Relaxed structures: LaMn2BSi2

In LaMn2BSi2, one B atom in 4 was replaced by C, N or Ga. All runs used one cell of 24 atoms, in which the atoms and the lattice relaxed.

C substituting for B in LaMn2BSi2 (P4/mmm), 1 in 4, spin-polarized, relaxed in r2SCAN (doubtful: the cells may be in different spin or electronic states, so their differences needn't come from the stated change):
{"group": "I4/mmm", "cell": {"a": 7.959, "c": 10.969}, "sites": [["B", "2b", 0, 0, 0.5], ["B", "4c", 0, 0.5, 0], ["C", "2a", 0, 0, 0], ["La", "4d", 0, 0.5, 0.25], ["La", "4e", 0, 0, 0.2477], ["Mn", "8i", 0, 0.242, 0], ["Mn", "8j", 0, 0.2518, 0.5], ["Si", "16m", 0.2478, 0.2478, 0.3732]]}

C substituting for B in LaMn2BSi2 (P4/mmm), 1 in 4, spin-polarized, relaxed in PBEsol:
{"group": "I4/mmm", "cell": {"a": 7.904, "c": 10.745}, "sites": [["B", "2b", 0, 0, 0.5], ["B", "4c", 0, 0.5, 0], ["C", "2a", 0, 0, 0], ["La", "4d", 0, 0.5, 0.25], ["La", "4e", 0, 0, 0.2475], ["Mn", "8i", 0, 0.2412, 0], ["Mn", "8j", 0, 0.2519, 0.5], ["Si", "16m", 0.2475, 0.2475, 0.3749]]}

C substituting for B in LaMn2BSi2 (P4/mmm), 1 in 4, spin-polarized, relaxed in r2SCAN+rVV10 (doubtful):
{"group": "I4/mmm", "cell": {"a": 8.195, "c": 11.0}, "sites": [["B", "2b", 0, 0, 0.5], ["B", "4c", 0, 0.5, 0], ["C", "2a", 0, 0, 0], ["La", "4d", 0, 0.5, 0.25], ["La", "4e", 0, 0, 0.2466], ["Mn", "8i", 0, 0.2434, 0], ["Mn", "8j", 0, 0.2505, 0.5], ["Si", "16m", 0.2481, 0.2481, 0.364]]}

N substituting for B in LaMn2BSi2 (P4/mmm), 1 in 4, spin-polarized, relaxed in r2SCAN (doubtful: the cells may be in different spin or electronic states, so their differences needn't come from the stated change):
{"group": "I4/mmm", "cell": {"a": 8.242, "c": 11.006}, "sites": [["B", "2b", 0, 0, 0.5], ["B", "4c", 0, 0.5, 0], ["La", "4d", 0, 0.5, 0.25], ["La", "4e", 0, 0, 0.2388], ["Mn", "8i", 0, 0.2457, 0], ["Mn", "8j", 0, 0.2496, 0.5], ["N", "2a", 0, 0, 0], ["Si", "16m", 0.2463, 0.2463, 0.3634]]}

N substituting for B in LaMn2BSi2 (P4/mmm), 1 in 4, spin-polarized, relaxed in PBEsol:
{"group": "I4/mmm", "cell": {"a": 7.896, "c": 10.722}, "sites": [["B", "2b", 0, 0, 0.5], ["B", "4c", 0, 0.5, 0], ["La", "4d", 0, 0.5, 0.25], ["La", "4e", 0, 0, 0.2453], ["Mn", "8i", 0, 0.2381, 0], ["Mn", "8j", 0, 0.2525, 0.5], ["N", "2a", 0, 0, 0], ["Si", "16m", 0.2461, 0.2461, 0.3738]]}

N substituting for B in LaMn2BSi2 (P4/mmm), 1 in 4, spin-polarized, relaxed in r2SCAN+rVV10:
{"group": "I4/mmm", "cell": {"a": 8.217, "c": 10.969}, "sites": [["B", "2b", 0, 0, 0.5], ["B", "4c", 0, 0.5, 0], ["La", "4d", 0, 0.5, 0.25], ["La", "4e", 0, 0, 0.2388], ["Mn", "8i", 0, 0.2458, 0], ["Mn", "8j", 0, 0.2496, 0.5], ["N", "2a", 0, 0, 0], ["Si", "16m", 0.2462, 0.2462, 0.3633]]}

Ga substituting for B in LaMn2BSi2 (P4/mmm), 1 in 4, spin-polarized, relaxed in r2SCAN (doubtful: the cells may be in different spin or electronic states, so their differences needn't come from the stated change):
{"group": "I4/mmm", "cell": {"a": 8.427, "c": 11.095}, "sites": [["B", "2b", 0, 0, 0.5], ["B", "4c", 0, 0.5, 0], ["Ga", "2a", 0, 0, 0], ["La", "4d", 0, 0.5, 0.25], ["La", "4e", 0, 0, 0.2595], ["Mn", "8i", 0, 0.2729, 0], ["Mn", "8j", 0, 0.2477, 0.5], ["Si", "16m", 0.2477, 0.2477, 0.1341]]}

Ga substituting for B in LaMn2BSi2 (P4/mmm), 1 in 4, spin-polarized, relaxed in PBEsol:
{"group": "I4/mmm", "cell": {"a": 8.094, "c": 10.826}, "sites": [["B", "2b", 0, 0, 0.5], ["B", "4c", 0, 0.5, 0], ["Ga", "2a", 0, 0, 0], ["La", "4d", 0, 0.5, 0.25], ["La", "4e", 0, 0, 0.2605], ["Mn", "8i", 0, 0.2718, 0], ["Mn", "8j", 0, 0.2463, 0.5], ["Si", "16m", 0.2481, 0.2481, 0.1238]]}

Ga substituting for B in LaMn2BSi2 (P4/mmm), 1 in 4, spin-polarized, relaxed in r2SCAN+rVV10:
{"group": "I4/mmm", "cell": {"a": 8.397, "c": 11.056}, "sites": [["B", "2b", 0, 0, 0.5], ["B", "4c", 0, 0.5, 0], ["Ga", "2a", 0, 0, 0], ["La", "4d", 0, 0.5, 0.25], ["La", "4e", 0, 0, 0.2593], ["Mn", "8i", 0, 0.2728, 0], ["Mn", "8j", 0, 0.2477, 0.5], ["Si", "16m", 0.2475, 0.2475, 0.1341]]}
